Relaxed surfaces of Sc3NHf (P63/mmc)

Miller indices refer to the conventional cell with roughly a = 3.2 Å, c = 42.0 Å. A slab's termination, or an adsorbate's site, needn't be the most stable one. Unless it was free, the lattice is the bulk crystal's, which may come from another functional.

A (0001) slab (4 Hf, 4 N and 12 Sc atoms, net moment 1.4 μB), relaxed in r2SCAN with the first 14 atoms held:
20
Lattice="3.2206 0 0 -1.6103 2.7892 0 0 0 54.0913" pbc="T T F"
Sc 0 1.859 12.501
Sc 0 0 15.403
Hf 0 1.859 17.933
Sc 0 0 20.499
Hf 0 1.859 23.064
Sc 0 0 25.595
Sc 0 1.859 28.497
N 1.61 0.93 29.669
Sc 0 0 30.997
N 0 1.859 32.325
Sc 1.61 0.93 33.497
Sc 0 0 36.4
Hf 1.61 0.93 38.93
Sc 0 0 41.495
Sc 1.61 0.93 7.531
N 0 1.859 8.644
Sc 0 0 10.016
N 1.61 0.93 11.315
Hf 1.61 0.93 44.112
Sc 0 0 46.562
